Relaxed surfaces of Ni7Ir (Fm-3m)

Miller indices refer to the conventional cell with roughly a = 7.2 Å. A slab's termination, or an adsorbate's site, needn't be the most stable one. Unless it was free, the lattice is the bulk crystal's, which may come from another functional.

A (111) slab (3 Ir and 21 Ni atoms, net moment 19.1 μB), relaxed in r2SCAN with the first 8 atoms held:
24
Lattice="5.0155 0 0 -2.5078 4.3436 0 0 0 24.5579" pbc="T T F"
Ni 1.254 0.724 11.255
Ni 3.762 0.724 11.255
Ni 0 2.896 11.255
Ni 2.508 2.896 11.255
Ir 0 0 13.303
Ni 2.508 0 13.303
Ni -1.254 2.172 13.303
Ni 1.254 2.172 13.303
Ni 0 0 7.203
Ni -1.236 2.182 7.191
Ni 1.236 2.182 7.191
Ni 0 4.323 7.191
Ir 2.508 1.448 9.185
Ni 0 1.451 9.227
Ni -1.251 3.618 9.227
Ni 1.251 3.618 9.227
Ni 2.508 1.448 15.346
Ni 0 1.452 15.352
Ni -1.251 3.618 15.352
Ni 1.251 3.618 15.352
Ni 1.255 0.725 17.358
Ni 3.76 0.725 17.358
Ir 0 2.896 17.389
Ni 2.508 2.894 17.358

A (331) slab (7 Ir and 49 Ni atoms, net moment 45.2 μB), relaxed in r2SCAN with the first 24 atoms held:
56
Lattice="5.0155 0 0 2.5078 10.9311 0 0 0 24.8972" pbc="T T F"
Ni 1.254 2.589 10.415
Ni 3.762 2.589 10.415
Ni 2.508 8.055 10.415
Ni 5.016 8.055 10.415
Ni 2.508 4.603 11.228
Ir 5.016 4.603 11.228
Ni 3.762 10.068 11.228
Ni 6.269 10.068 11.228
Ni 2.508 1.151 12.042
Ni 5.016 1.151 12.042
Ni 3.762 6.616 12.042
Ni 6.269 6.616 12.042
Ni 1.254 3.164 12.855
Ni 3.762 3.164 12.855
Ir 2.508 8.63 12.855
Ni 5.016 8.63 12.855
Ni 2.508 5.178 13.669
Ni 5.016 5.178 13.669
Ni 3.762 10.643 13.669
Ni 6.269 10.643 13.669
Ir 2.508 1.726 14.483
Ni 5.016 1.726 14.483
Ni 3.762 7.192 14.483
Ni 6.269 7.192 14.483
Ni 2.508 0.043 7.247
Ni 5.016 0.037 7.318
Ni 3.778 5.426 7.317
Ni 6.254 5.426 7.317
Ni 1.232 2.039 7.971
Ni 3.784 2.039 7.971
Ir 2.508 7.441 7.979
Ni 5.016 7.473 7.989
Ni 2.508 3.962 8.756
Ni 5.016 3.972 8.774
Ni 3.766 9.45 8.755
Ni 6.265 9.45 8.755
Ir 2.508 0.576 9.565
Ni 5.016 0.57 9.63
Ni 3.757 6.028 9.594
Ni 6.274 6.028 9.594
Ni 1.256 3.766 15.285
Ni 3.759 3.766 15.285
Ni 2.508 9.218 15.302
Ni 5.016 9.226 15.287
Ni 1.242 0.335 16.138
Ni 3.774 0.335 16.138
Ni 2.508 5.814 16.122
Ir 5.016 5.792 16.194
Ni 2.508 2.305 16.908
Ni 5.016 2.303 16.922
Ni 3.761 7.818 16.899
Ni 6.27 7.818 16.899
Ni 1.272 4.238 17.597
Ni 3.744 4.238 17.597
Ni 5.016 9.779 17.588
Ir 2.508 9.802 17.679

A (110) slab (5 Ir and 35 Ni atoms, net moment 32.1 μB), relaxed in r2SCAN with the first 12 atoms held:
40
Lattice="5.0155 0 0 0 7.093 0 0 0 26.8589" pbc="T T F"
Ni 0 0 12.176
Ni 2.508 0 12.176
Ir 0 3.547 12.176
Ni 2.508 3.547 12.176
Ni 1.254 1.773 13.429
Ni 3.762 1.773 13.429
Ni 1.254 5.32 13.429
Ni 3.762 5.32 13.429
Ni 0 0 14.683
Ir 2.508 0 14.683
Ni 0 3.547 14.683
Ni 2.508 3.547 14.683
Ni 2.508 0 7.28
Ni 0 0 7.375
Ni 1.243 1.811 8.448
Ni 3.773 1.811 8.448
Ni 1.243 5.282 8.448
Ni 3.773 5.282 8.448
Ir 2.508 0 9.636
Ni 0 3.547 9.625
Ni 2.508 3.547 9.626
Ni 0 0 9.753
Ni 1.26 1.778 10.938
Ni 3.755 1.778 10.938
Ni 1.26 5.315 10.938
Ni 3.755 5.315 10.938
Ni 1.252 1.792 15.916
Ni 3.763 1.792 15.916
Ni 1.252 5.301 15.916
Ni 3.763 5.301 15.916
Ni 0 0 17.172
Ni 2.508 0 17.176
Ni 2.508 3.547 17.206
Ir 0 3.547 17.255
Ni 1.263 1.764 18.413
Ni 3.753 1.764 18.413
Ni 1.263 5.329 18.413
Ni 3.753 5.329 18.413
Ni 0 0 19.509
Ir 2.508 0 19.617

A (100) slab (3 Ir and 21 Ni atoms, net moment 19 μB), relaxed in r2SCAN with the first 8 atoms held:
24
Lattice="5.0155 0 0 0 5.0155 0 0 0 23.1863" pbc="T T F"
Ni 0 0 10.707
Ni 2.508 0 10.707
Ni 0 2.508 10.707
Ir 2.508 2.508 10.707
Ni 1.254 1.254 12.48
Ni 3.762 1.254 12.48
Ni 1.254 3.762 12.48
Ni 3.762 3.762 12.48
Ir 0 0 7.128
Ni 2.508 0 7.253
Ni 0 2.508 7.253
Ni 2.508 2.508 7.255
Ni 1.243 1.243 8.925
Ni 3.773 1.243 8.925
Ni 1.243 3.773 8.925
Ni 3.773 3.773 8.925
Ni 2.508 2.508 14.248
Ir 0 0 14.306
Ni 2.508 0 14.253
Ni 0 2.508 14.253
Ni 1.292 1.292 15.941
Ni 3.723 1.292 15.941
Ni 1.292 3.723 15.941
Ni 3.723 3.723 15.941
